Relaxed crystal structures

Tl4SiO4 (I-4), relaxed in r2SCAN:
{"group": "I-4", "cell": {"a": 10.078, "c": 3.933}, "sites": [["Tl", "8g", 0.2595, 0.0911, 0.6171], ["Si", "2a", 0, 0, 0], ["O", "8g", 0.1376, -0.0347, 0.207]]}

Rb4SiO4 (I-4), relaxed in r2SCAN:
{"group": "I-4", "cell": {"a": 7.94, "c": 5.937}, "sites": [["Rb", "8g", 0.2807, 0.1265, 0.5572], ["Si", "2a", 0, 0, 0], ["O", "8g", 0.1677, 0.0358, 0.1569]]}

Tl2TiO3 (Cmc21), relaxed in r2SCAN:
{"group": "Cmc2_1", "cell": {"a": 10.42, "b": 7.184, "c": 5.523}, "sites": [["Tl", "8b", 0.3364, 0.142, 0.28], ["Ti", "4a", 0, 0.0793, 0.216], ["O", "4a", 0, 0.3238, 0.1909], ["O", "8b", 0.1209, -0.0044, -0.0306]]}

TlAlO2 (Ima2), relaxed in r2SCAN:
{"group": "Ima2", "cell": {"a": 5.654, "b": 7.853, "c": 5.388}, "sites": [["Tl", "4b", 0.25, 0.3764, 0.03], ["Al", "4b", 0.25, 0.8742, 0.0126], ["O", "4a", 0, 0, 0.9422], ["O", "4b", 0.25, 0.8108, 0.3259]]}

Tl2BeSiO4 (R3), relaxed in r2SCAN:
{"group": "R3", "cell": {"a": 5.284, "c": 13.143}, "sites": [["Tl", "3a", 0, 0, 0.376], ["Tl", "3a", 0, 0, 0.6259], ["Be", "3a", 0, 0, 0.1244], ["Si", "3a", 0, 0, 0.8742], ["O", "3a", 0, 0, -0.0016], ["O", "9b", 0.4477, -0.0021, 0.4992]]}

Tl2ZnSiO4 (R3), relaxed in r2SCAN:
{"group": "R3", "cell": {"a": 5.404, "c": 14.235}, "sites": [["Tl", "3a", 0, 0, 0.386], ["Tl", "3a", 0, 0, 0.6341], ["Zn", "3a", 0, 0, 0.1342], ["Si", "3a", 0, 0, 0.8821], ["O", "3a", 0, 0, -0.0036], ["O", "9b", 0.3534, -0.037, 0.51]]}

TlScO2 (R-3m), relaxed in r2SCAN:
{"group": "R-3m", "cell": {"a": 3.237, "c": 19.29}, "sites": [["Tl", "3a", 0, 0, 0], ["Sc", "3b", 0, 0, 0.5], ["O", "6c", 0, 0, 0.2213]]}
